Relaxed point defects in In2SbP (I-42d)

Each is one defect in a periodic cell, named by the atoms that it adds and removes. Nearby atoms may have rearranged, and its site needn't be the most stable one. Unless it was free, the lattice is the bulk crystal's, which may come from another functional.

Sb in place of one In atom (In63P32Sb33, charge +2), relaxed in r2SCAN:
128
Lattice="0 -12.4692 -12.381 -12.4692 0 -12.381 12.4692 0 -12.381" pbc="T T T"
Sb -0.045 -9.34 -33.981
In -1.604 -11.202 -32.454
Sb 3.113 -9.354 -30.914
In -4.881 -10.919 -29.405
In 1.34 -10.914 -29.373
In -1.341 -7.799 -29.394
Sb -3.112 -12.468 -27.858
P -6.239 -9.356 -27.849
P -0.002 -9.35 -27.844
P 6.238 -9.352 -27.848
In -7.78 -10.764 -26.331
In -1.561 -10.704 -26.302
In 4.668 -10.695 -26.308
In -4.665 -8.011 -26.31
In 1.57 -8.006 -26.305
In -1.557 -4.476 -26.315
P 3.119 -9.353 -24.756
P -3.11 -9.347 -24.758
P 9.33 -9.345 -24.752
Sb 0.001 -6.237 -24.772
Sb 6.234 -6.232 -24.756
P -9.373 -9.368 -24.737
Sb -10.757 -10.915 -23.209
In -4.438 -10.91 -23.212
In 1.769 -10.914 -23.215
In 7.978 -10.917 -23.216
In -7.976 -7.772 -23.164
In -1.761 -7.787 -23.213
In 4.467 -7.794 -23.215
In -4.472 -4.688 -23.221
In 1.778 -4.702 -23.227
In -1.797 -1.592 -23.175
P -9.366 -12.462 -21.691
P 3.118 -12.468 -21.667
Sb -6.208 -9.351 -21.672
Sb 0.002 -9.351 -21.673
Sb 6.232 -9.354 -21.664
P -3.116 -6.233 -21.671
P 3.121 -6.239 -21.666
Sb 0.007 -3.136 -21.689
P 9.354 -6.234 -21.647
Sb 6.229 -3.106 -21.649
In -7.775 -11.055 -20.099
In -1.55 -11.115 -20.124
In 4.679 -11.127 -20.121
In -10.848 -7.551 -20.072
In -4.668 -7.57 -20.113
In 1.552 -7.584 -20.127
In 7.774 -7.585 -20.118
In -7.772 -4.874 -20.11
In -1.564 -4.887 -20.12
In 4.675 -4.894 -20.121
In -4.694 -1.37 -20.119
In 1.498 -1.374 -20.106
P -6.24 -12.463 -18.573
Sb -3.117 -9.354 -18.581
Sb 3.119 -9.35 -18.585
Sb 9.363 -9.338 -18.581
P -6.228 -6.234 -18.567
P 0.004 -6.226 -18.58
P 6.228 -6.235 -18.562
P 12.466 -6.235 -18.568
Sb -3.117 -3.119 -18.579
Sb 3.123 -3.111 -18.584
P -6.228 0 -18.575
P -0.004 -0.01 -18.542
In 1.344 -10.899 -17.053
In -4.883 -10.894 -17.023
In -7.566 -7.784 -17.01
In -1.363 -7.776 -17.048
In 4.88 -7.809 -17.027
In -11.105 -4.67 -17.023
In -4.877 -4.673 -17.025
In 1.342 -4.673 -17.024
In 7.58 -4.671 -17.023
In -7.563 -1.577 -17.041
In -1.361 -1.587 -17.006
In 4.878 -1.551 -17.024
P -0.008 -9.342 -15.504
Sb -9.351 -6.237 -15.477
Sb -3.116 -6.234 -15.478
Sb 3.122 -6.248 -15.47
Sb 9.348 -6.236 -15.482
P -6.225 -3.119 -15.477
P 0.003 -3.127 -15.464
P 6.225 -3.117 -15.481
Sb 3.116 -0.005 -15.47
Sb 9.367 -0.016 -15.473
In -1.613 -10.62 -13.975
In -10.83 -1.8 -13.971
In -4.683 -7.984 -13.933
In 1.503 -7.982 -13.945
In -7.777 -4.479 -13.943
In -1.572 -4.466 -13.93
In 4.663 -4.458 -13.928
In -4.653 -1.783 -13.941
In 1.558 -1.769 -13.921
In 7.782 -1.77 -13.93
Sb 0.004 -6.217 -12.369
Sb 6.222 -6.247 -12.403
P -9.337 -3.135 -12.383
P -3.114 -3.118 -12.371
P 3.116 -3.115 -12.375
P 9.354 -3.118 -12.392
Sb -6.198 0.001 -12.388
Sb 0.001 0 -12.382
Sb 6.229 -0.001 -12.391
In -1.797 -7.752 -10.876
In -7.962 -1.57 -10.89
In -4.468 -4.676 -10.835
In 1.771 -4.658 -10.822
In -1.763 -1.552 -10.834
In 4.464 -1.551 -10.833
P 3.122 -6.219 -9.277
Sb -0.001 -3.112 -9.282
Sb 6.233 -3.123 -9.302
P -3.109 0 -9.283
P 9.332 -0.007 -9.291
In -1.549 -4.871 -7.732
In -4.672 -1.335 -7.736
In 1.563 -1.345 -7.742
Sb -3.122 -3.112 -6.189
Sb 3.119 -3.116 -6.198
P 0.002 0 -6.198
In -1.336 -1.561 -4.655
P 0.003 -3.108 -3.087
Sb 3.119 0 -3.141
Sb -0.038 -0.009 -0.074
